Relaxed structures: amorphous Sb45Ag5Se50

A learned potential made each cell by melting and quenching, and DFT then relaxed it at 0 K.

A cell of the glass, with its volume free (5 Ag, 45 Sb and 50 Se atoms), relaxed in r2SCAN+rVV10:
100
Lattice="14.5355 0 0 0 14.5355 0 0 0 14.5355" pbc="T T T"
Sb 1.26 11.568 0.117
Sb 4.866 10.013 0.223
Se 6.621 4.763 0.279
Sb 1.851 3.62 0.383
Se 5.673 13.351 0.448
Se 3.931 7.581 0.62
Sb 11.953 13.369 0.668
Se 10.298 11.428 0.782
Sb 9.776 3.07 0.864
Sb 5.268 2.798 1.415
Se 12.336 2.727 1.489
Sb 8.355 8.555 1.485
Sb 13.144 5.151 2.018
Se 3.008 10.959 2.18
Sb 6.948 6.199 2.437
Se 6.43 10.057 2.385
Se 13.583 12.27 2.447
Se 10.632 0.2 2.522
Se 7.311 1.688 2.63
Sb 9.544 5.061 2.94
Sb 3.151 8.452 2.93
Sb 6.555 13.736 2.946
Se 0.585 8.075 2.957
Sb 9.253 12.642 3.146
Se 4.192 4.055 3.317
Sb 11.732 8.862 3.305
Sb 14.27 0.102 3.385
Se 0.458 4.109 3.467
Se 2.281 14.172 3.69
Se 9.22 8.816 3.954
Sb 0.643 6.394 4.943
Sb 12.269 6.547 5.037
Sb 8.718 3.688 5.318
Se 12.4 10.441 5.264
Se 8.475 14.341 5.355
Sb 11.601 1.695 5.619
Sb 5.859 3.045 5.605
Se 5.716 7.519 5.676
Se 13.474 14.352 5.848
Se 1.944 10.861 6.057
Ag 4.055 9.412 6.189
Sb 4.265 5.372 6.324
Sb 8.553 11.95 6.328
Sb 2.25 13.716 6.251
Se 9.282 5.98 6.441
Sb 13.398 3.903 6.505
Sb 5.13 13.974 6.478
Se 5.916 11.503 6.605
Se 2.754 2.06 6.711
Sb 12.135 8.629 7.113
Se 0.19 8.05 7.637
Se 9.021 9.176 7.714
Sb 7.359 7.153 7.827
Se 11.038 1.109 8.067
Se 6.817 2.574 8.147
Sb 0.627 2.326 8.176
Sb 1.075 10.404 8.484
Se 13.191 11.275 8.551
Sb 9.987 3.409 8.679
Se 12.392 4.521 8.848
Se 1.531 4.695 8.825
Se 9.136 12.761 8.756
Se 4.916 5.391 8.902
Sb 3.321 7.511 9.04
Se 4.748 14.067 9.094
Sb 4.531 2.166 9.343
Ag 13.092 7.003 9.452
Se 1.235 13.501 9.747
Sb 8.146 10.614 9.816
Se 5.311 8.953 9.895
Sb 13.251 13.318 10.318
Sb 8.816 6.636 10.61
Sb 7.609 0.243 10.844
Sb 1.75 1.349 11.071
Se 10.027 2.466 11.105
Sb 0.75 5.183 11.237
Se 10.231 10.617 11.341
Ag 3.52 12.741 11.275
Se 2.317 7.323 11.44
Se 6.272 12.563 11.523
Se 5.909 2.097 11.743
Sb 6.118 7.166 11.665
Se 12.598 7.561 11.887
Sb 0.085 9.668 11.938
Sb 13.562 1.774 11.953
Sb 8.569 4.271 12.307
Se 2.703 3.817 12.433
Sb 10.155 8.332 12.605
Se 2.675 10.663 12.594
Se 13.405 11.99 12.564
Ag 12.832 4.289 12.785
Se 9.049 14.443 13.043
Se 7.062 8.995 13.207
Se 2.347 0.075 13.353
Sb 7.766 12.294 13.678
Ag 4.783 1 13.803
Se 10.526 5.145 13.845
Sb 0.188 1.198 14.5
Se 0.167 5.537 14.456
Se 14.517 9.305 14.499

A cell of the glass, with its volume free (5 Ag, 45 Sb and 50 Se atoms), relaxed in r2SCAN+rVV10:
100
Lattice="14.4332 0 0 0 14.4332 0 0 0 14.4332" pbc="T T T"
Sb 2.931 0.65 0.022
Sb 7.936 3.735 0.121
Sb 7.123 10.681 0.737
Sb 9.994 10.377 0.854
Sb 9.229 0.173 1.005
Sb 0.609 4.31 1.063
Se 1.801 7.136 1.155
Se 13.445 2.178 1.26
Sb 12.279 7.265 1.402
Se 4.089 13.245 1.481
Sb 4.973 1.565 1.834
Se 5.392 4.36 1.874
Sb 8.622 6.466 1.956
Sb 0.91 0.585 2.104
Se 4.928 8.571 2.163
Sb 0.795 11.055 2.346
Se 11.497 13.968 2.331
Se 8.97 2.332 2.458
Se 7.796 13.103 2.65
Se 10.921 5.55 2.828
Sb 0.391 8.299 3.154
Se 10.425 9.677 3.307
Se 2.412 2.239 3.416
Se 14.242 5.097 3.408
Sb 3.776 6.561 3.471
Sb 11.455 1.545 3.999
Sb 6.972 4.362 3.963
Sb 8.073 8.576 3.958
Sb 9.755 12.703 4.47
Sb 13.347 11.551 4.678
Sb 2.499 12.916 4.699
Se 4.419 11.22 4.814
Se 5.848 6.538 5.048
Se 2.465 8.4 4.977
Se 13.595 0.101 5.094
Ag 11.738 6.447 5.222
Sb 5.942 0.566 5.343
Sb 0.567 3.237 5.284
Se 13.038 8.854 5.503
Se 5.386 3.08 5.615
Se 9.704 0.619 5.682
Se 7.691 11.587 5.765
Se 9.457 7.63 6.018
Se 2.53 4.728 6.246
Se 0.915 11.617 6.362
Se 3.642 0.005 6.526
Se 12.669 4.417 6.56
Sb 1.089 6.816 6.695
Sb 5.107 11.791 7.344
Se 9.262 4.042 7.37
Se 11.065 11.909 7.383
Sb 7.823 6.214 7.527
Se 6.008 9.176 7.536
Se 6.99 0.446 7.729
Sb 13.041 0.663 7.674
Sb 11.931 9.482 7.83
Sb 8.694 10.498 7.912
Se 0.888 1.745 7.991
Sb 7.155 2.894 8.518
Se 2.473 7.786 8.684
Sb 13.668 4.87 8.908
Sb 4.171 5.894 9.186
Sb 14.4 10.062 9.214
Se 3.316 11.181 9.238
Se 7.745 12.342 9.57
Sb 13.548 12.792 9.609
Se 11.913 6.714 9.708
Se 8.342 7.269 9.848
Sb 3.246 13.704 9.907
Sb 5.888 8.167 9.966
Se 8.706 1.658 10.286
Sb 12.371 2.642 10.25
Se 4.269 2.381 10.393
Ag 1.67 2.383 10.489
Se 10.665 10.13 11.082
Sb 11.067 12.738 11.12
Sb 9.874 3.854 11.185
Sb 12.844 8.661 11.274
Sb 6.269 11.236 11.397
Ag 6.452 1.054 11.466
Se 3.076 5.773 11.547
Sb 0.827 13.93 11.639
Se 14.169 3.085 12.035
Se 4.846 13.376 11.982
Se 6.752 4.826 12.238
Sb 4.404 3.762 12.551
Se 1.261 11.605 12.765
Se 3.556 9.231 12.936
Ag 13.136 1.013 13.243
Se 7.948 12.16 13.188
Sb 1.065 8.308 13.388
Se 7.016 8.567 13.438
Se 10.283 2.944 13.548
Se 11.967 13.198 13.468
Se 13.215 5.608 14.097
Se 6.676 1.398 14.164
Sb 9.939 7.724 14.159
Ag 3.837 11.442 14.159
Sb 4.857 7.377 14.273
Sb 13.783 10.641 14.289

A cell of the glass, with its volume free (5 Ag, 45 Sb and 50 Se atoms), relaxed in r2SCAN+rVV10:
100
Lattice="14.3811 0 0 0 14.3811 0 0 0 14.3811" pbc="T T T"
Sb 13.209 13.506 0.044
Sb 12.286 9.127 0.135
Sb 9.383 8.778 0.26
Sb 3.803 9.004 0.396
Se 5.058 6.7 0.527
Sb 2.093 2.105 0.562
Sb 8.986 1.98 0.911
Se 12.672 6.152 0.948
Se 6.136 9.95 0.863
Sb 5.954 12.618 0.912
Se 6.531 1.259 0.992
Sb 13.718 3.847 1.677
Se 0.728 0.394 1.966
Ag 2.862 6.002 2.031
Se 8.376 12.254 1.951
Se 3.562 3.286 2.386
Sb 11.845 12.532 2.375
Ag 2.2 12.623 2.486
Sb 9.642 5.744 2.668
Sb 13.427 9.906 2.711
Se 9.235 8.343 2.844
Se 7.246 4.702 2.94
Sb 9.64 0.01 2.952
Sb 1.412 8.257 3.162
Se 11.869 2.649 3.258
Se 2.864 10.352 3.64
Sb 6.174 7.855 4.033
Se 4.22 13.974 3.961
Sb 6.605 0.814 4.124
Ag 7.522 11.599 4.241
Sb 2.895 1.891 4.498
Sb 13.754 1.454 4.642
Se 12.984 13.337 4.637
Se 3.945 6.537 4.706
Ag 0.732 11.576 4.72
Se 13.036 6.43 4.787
Sb 11.85 8.811 4.873
Sb 7.1 5.537 5.439
Se 9.587 6.297 5.477
Se 10.176 11.384 5.551
Se 6.427 9.826 5.763
Sb 0.718 7.62 5.919
Sb 5.243 2.682 5.96
Se 8.917 2.536 6.082
Se 7.318 13.622 6.113
Sb 9.896 14.13 6.107
Se 1.399 4.394 6.155
Sb 10.979 4.112 6.367
Se 13.727 9.816 6.444
Se 1.583 13.015 6.861
Se 12.492 1.585 7
Sb 3.652 5.212 7.043
Sb 8.851 9.644 6.997
Sb 4.197 13.071 7.144
Se 3.083 9.453 7.255
Se 4.172 1.195 7.813
Se 6.927 7.494 8.337
Ag 0.435 4.806 8.521
Se 7.715 11.363 8.666
Se 10.409 4.758 8.845
Sb 1.694 11.163 8.767
Sb 14.355 1.172 8.864
Sb 3.259 7.496 9.009
Sb 8.461 2.798 9.239
Sb 11.112 7.742 9.234
Se 11.365 10.383 9.211
Se 6.246 4.217 9.36
Sb 10.229 14.064 9.387
Se 0.736 7.417 9.599
Se 3.764 12.445 9.721
Se 7.452 0.124 9.802
Sb 5.904 9.502 9.754
Se 12.978 13.629 9.853
Se 13.426 3.347 10.14
Se 2.711 4.02 10.229
Sb 8.526 6.858 10.324
Sb 9.56 11.492 10.666
Sb 4.785 2.573 10.784
Sb 11 1.499 11.567
Se 0.115 10.942 11.614
Se 7.444 8.843 11.727
Se 9.016 3.217 11.816
Se 11.938 7.72 11.798
Se 1.1 0.513 11.904
Sb 0.831 8.417 12.144
Se 3.414 9.108 12.113
Sb 0.779 3.232 12.192
Sb 7.124 0.519 12.364
Sb 3.964 5.863 12.611
Se 6.448 12.397 12.747
Sb 3.408 0.255 13.072
Sb 11.428 5.404 13.101
Se 5.051 3.551 13.2
Sb 9.706 14.231 13.472
Se 1.666 5.8 13.823
Se 11.291 11.478 13.785
Se 12.837 2.719 13.928
Sb 0.577 11.197 14.139
Se 9.048 6.174 14.185
Se 2.935 12.354 14.259

A cell of the glass, with its volume free (5 Ag, 45 Sb and 50 Se atoms), relaxed in r2SCAN+rVV10:
100
Lattice="14.4176 0 0 0 14.4176 0 0 0 14.4176" pbc="T T T"
Sb 7.575 4.769 0.036
Se 9.443 2.949 0.127
Se 10.565 8.319 0.125
Se 5.5 3.197 0.351
Se 4.686 10.732 0.553
Sb 0.783 11.717 0.617
Sb 4.562 0.105 0.702
Sb 0.442 7.893 0.693
Sb 8.123 0.756 0.842
Se 12.296 1.47 0.788
Se 14.255 4.607 1.215
Sb 9.782 12.784 1.208
Se 2.875 6.887 1.448
Sb 10.893 6.409 1.848
Se 13.558 13.006 2.144
Sb 0.214 0.995 2.218
Sb 6.093 7.1 2.267
Se 1.227 9.808 2.301
Sb 3.435 12.411 2.304
Sb 11.191 2.898 2.696
Se 7.885 5.217 2.662
Se 7.777 9.091 2.713
Se 2.569 3.359 2.779
Se 7.674 12.585 2.849
Se 13.143 7.373 2.897
Sb 5.219 3.611 2.97
Se 9.514 0.944 3.351
Sb 11.998 9.776 3.43
Sb 2.269 5.834 3.726
Se 5.556 1.18 3.882
Sb 9.729 7.954 4.003
Se 2.125 14.318 4.33
Sb 4.898 11.205 4.491
Se 12.897 1.983 4.573
Sb 0.722 12.151 4.755
Sb 4.747 6.937 4.901
Se 11.006 12.405 4.903
Sb 7.707 1.839 5.164
Sb 8.496 11.735 5.173
Se 10.621 4.736 5.504
Se 13.168 9.47 5.722
Se 2.719 10.569 5.792
Se 5.929 4.918 5.923
Se 2.33 3.696 6.346
Sb 14.281 4.446 6.34
Sb 11.114 2.328 6.495
Ag 2.231 1 6.695
Sb 5.11 12.967 6.782
Sb 8.599 5.739 6.933
Se 14.023 13.267 6.861
Sb 7.82 13.907 6.916
Sb 12.109 11.511 7.138
Se 9.466 9.347 7.399
Sb 1.832 7.694 7.472
Sb 5.619 10.236 7.731
Se 8.265 3.393 7.981
Se 13.169 2.782 8.076
Se 0.048 6.006 8.518
Ag 3.114 4.622 8.599
Se 0.62 9.638 8.641
Sb 11.503 8.315 8.739
Sb 1.913 12.044 8.91
Se 5.621 1.532 8.959
Se 10.361 6.05 9.144
Se 10.666 13.81 9.105
Se 1.726 0.678 9.236
Se 3.688 7.212 9.245
Sb 8.005 10.288 9.366
Sb 6.01 4.055 9.526
Ag 0.822 3.843 10.08
Ag 12.356 4.491 10.05
Sb 4.116 10.449 10.188
Se 7.405 7.951 10.318
Sb 8.748 1.727 10.489
Sb 3.746 1.042 10.733
Sb 12.416 0.176 10.777
Se 3.477 3.619 11.082
Se 10.919 9.411 11.103
Se 0.391 12.162 11.1
Se 5.668 12.338 11.187
Se 11.095 2.429 11.37
Se 7.701 3.904 11.527
Sb 2.558 6.678 11.628
Sb 14.206 9.658 11.604
Sb 9.229 12.552 11.788
Se 12.933 6.295 12.066
Sb 10.422 7.069 12.165
Se 0.071 2.874 12.374
Se 7.742 0.261 12.489
Sb 6.07 8.744 12.483
Se 4.942 6.431 12.67
Se 2.163 9.013 12.743
Se 11.484 13.224 12.859
Sb 3.929 12.433 13.169
Sb 12.574 4.029 13.701
Se 13.241 10.249 14.007
Se 8.369 11.396 13.968
Sb 1.894 0.881 14.214
Sb 2.012 3.773 14.368
Ag 7.943 8.47 14.391

A cell of the glass, with its volume free (5 Ag, 45 Sb and 50 Se atoms), relaxed in r2SCAN+rVV10:
100
Lattice="14.463 0 0 0 14.463 0 0 0 14.463" pbc="T T T"
Sb 9.874 7.639 0.15
Sb 0.921 14.118 0.228
Se 3.522 13.497 0.413
Se 5.795 3.762 0.696
Sb 9.344 13.342 1.237
Se 9.534 10.422 1.456
Se 13.715 3.173 1.561
Se 0.582 7.385 1.589
Sb 7.515 6.907 1.692
Se 8.543 1.499 1.786
Se 11.163 5.974 1.755
Sb 1.897 5.138 1.971
Sb 3.359 8.856 2.247
Sb 12.378 10.826 2.239
Se 4.079 6.361 2.645
Sb 2.954 13.849 2.937
Sb 12.255 1.492 2.959
Sb 6.238 9.108 3.047
Se 0.429 11.688 2.969
Se 7.591 13.058 3.142
Se 4.178 1.785 3.242
Ag 6.72 1.46 3.715
Sb 9.463 6.503 3.754
Sb 13.538 6.996 3.777
Sb 8.518 10.734 3.797
Se 4.698 12.13 3.785
Se 11.37 12.649 3.816
Se 11.946 9.065 4.139
Se 11.505 3.673 4.372
Se 7.888 4.533 4.423
Se 14.281 0.853 4.469
Se 1.4 4.351 4.545
Sb 13.76 12.808 5.025
Se 0.999 8.238 5.056
Sb 3.029 10.94 5.397
Se 8.409 1.147 5.75
Sb 3.178 2.101 5.676
Sb 5.879 7.817 5.651
Ag 13.388 4.795 5.791
Sb 9.561 3.494 6.12
Sb 2.953 5.915 6.121
Se 4.828 3.974 6.247
Se 5.169 0.248 6.377
Se 2.003 13.048 6.472
Sb 8.552 8.619 6.62
Sb 13.87 9.128 6.929
Se 11.534 0.658 7.04
Sb 5.035 10.068 7.318
Sb 7.681 11.274 7.305
Se 12.757 6.859 7.356
Se 0.153 3.447 7.766
Sb 6.925 1.55 7.977
Se 1.757 9.079 8.239
Sb 4.031 13.391 8.34
Sb 13.511 0.039 8.632
Se 4.576 6.826 8.556
Sb 1.04 5.74 8.709
Se 7.952 5 9.02
Sb 9.953 1.066 9.055
Se 10.999 11.587 9.114
Se 2.7 0.995 9.203
Sb 7.79 7.541 9.167
Sb 5.303 4.553 9.501
Se 6.487 14.116 9.711
Se 11.085 3.224 9.935
Ag 6.848 11.367 9.909
Sb 13.606 2.604 10.04
Se 10.068 8.182 10.286
Se 2.405 4.199 10.439
Se 13.467 8.706 10.479
Sb 13.21 5.953 10.643
Se 1.087 12.041 10.553
Sb 11.562 13.61 10.577
Sb 1.539 9.504 10.811
Sb 9.36 10.58 10.948
Sb 5.6 8.378 10.975
Sb 3.248 0.129 11.605
Se 4.943 11.436 11.678
Se 5.527 5.855 11.85
Se 4.834 2.167 12.075
Sb 2.571 5.734 12.547
Se 1.084 1.243 12.575
Se 8.581 2.242 12.554
Se 9.711 5.709 12.728
Sb 14.052 12.409 12.729
Ag 10.104 0.026 12.793
Se 7.391 8.891 12.936
Se 11.183 10.945 12.921
Se 14.24 5.645 12.972
Sb 12.605 8.77 13.025
Se 7.949 13.06 13.507
Ag 7.316 5.14 13.611
Sb 12.607 2.69 13.685
Se 0.233 10.09 13.858
Sb 3.452 3.249 14.037
Sb 5.861 10.77 13.986
Se 3.759 9.042 14.196
Sb 6.761 1.282 14.289
Se 12.194 0.222 14.426
Sb 9.877 3.679 14.425

A cell of the glass, with its volume free (5 Ag, 45 Sb and 50 Se atoms), relaxed in r2SCAN+rVV10:
100
Lattice="14.3972 0 0 0 14.3972 0 0 0 14.3972" pbc="T T T"
Se 1.198 4.985 0.953
Se 14.004 1.294 1.149
Se 3.401 1.541 1.057
Sb 12.012 3.217 1.204
Se 9.615 4.856 1.412
Se 8.537 8.364 1.4
Se 7.43 13.915 1.464
Ag 3.561 5.711 1.634
Sb 7.14 4 1.745
Sb 14.118 9.64 1.747
Sb 3.355 9.431 1.782
Se 4.656 11.769 1.954
Se 11.627 10.33 2.143
Se 5.178 7.725 2.181
Sb 1.471 2.768 2.299
Sb 10.75 7.789 2.409
Sb 7.634 11.521 2.644
Se 10.676 1.525 2.654
Se 0.75 11.812 2.712
Sb 12.853 13.011 3.31
Sb 8.194 1.931 3.502
Sb 13.418 6.028 3.82
Se 9.612 12.898 3.84
Sb 6.833 5.688 4.122
Se 0.048 8.399 4.061
Sb 4.977 0.861 4.198
Se 4.468 4.406 4.159
Ag 4.084 12.668 4.446
Se 3.28 10.062 4.457
Se 13.936 0.664 4.574
Sb 2.861 6.475 4.659
Se 9.777 7.515 4.855
Se 6.797 11.418 5.199
Se 8.342 3.86 5.339
Se 0.865 4.909 5.313
Sb 5.564 9.109 5.275
Sb 10.011 11.11 5.674
Se 12.653 11.79 5.674
Sb 2.656 1.624 5.763
Sb 11.752 6.468 6.188
Sb 11.228 3.558 6.3
Se 6.445 0.575 6.366
Se 2.696 13.559 6.647
Sb 10.231 0.56 6.712
Sb 13.088 14.335 6.912
Sb 1.361 10.37 7.104
Se 3.684 6.678 7.196
Se 14.254 8.215 7.449
Se 13.594 2.771 7.494
Se 7.714 7.097 7.627
Se 9.381 12.669 7.658
Se 3.712 2.865 7.832
Sb 4.124 9.223 7.805
Sb 6.478 2.897 7.885
Sb 4.97 14.118 8.472
Se 10.015 3.837 8.589
Ag 0.996 13.947 8.556
Se 10.868 9.247 8.712
Se 6.142 11.799 8.652
Sb 1.179 5.856 9.037
Se 0.465 11.271 9.339
Sb 10.258 1.348 9.541
Sb 5.849 7.132 9.538
Sb 9.4 7.251 9.608
Se 6.904 1.19 9.739
Ag 2.279 1.945 9.837
Sb 13.436 8.887 9.907
Sb 12.825 2.622 10.024
Se 13.129 6.013 10.148
Se 6.961 4.75 10.346
Sb 9.656 11.283 10.348
Se 11.782 12.832 10.321
Se 1.716 8.134 10.445
Se 0.07 0.705 10.698
Sb 4.894 10.856 10.787
Sb 2.756 12.842 10.842
Se 2.175 4.409 11.041
Se 7.533 8.514 10.995
Se 3.945 0.668 11.736
Sb 9.554 3.769 12.047
Sb 5.562 3.592 12.219
Se 8.48 13.173 12.16
Sb 4.064 7.162 12.343
Sb 14.33 5.023 12.471
Se 10.418 9.907 12.543
Ag 12.926 8.962 12.847
Sb 12.344 13.441 12.78
Sb 1.195 7.555 12.956
Sb 6.701 11.244 12.997
Se 11.402 2.335 13.195
Se 13.989 11.455 13.221
Sb 1.811 1.109 13.336
Se 7.653 2.476 13.313
Se 4.247 9.497 13.46
Sb 1.957 12.56 13.619
Sb 9.445 6.393 13.653
Se 12.062 6.68 13.841
Se 5.509 5.65 13.92
Sb 10.019 12.045 13.998
Sb 5.358 13.373 14.374
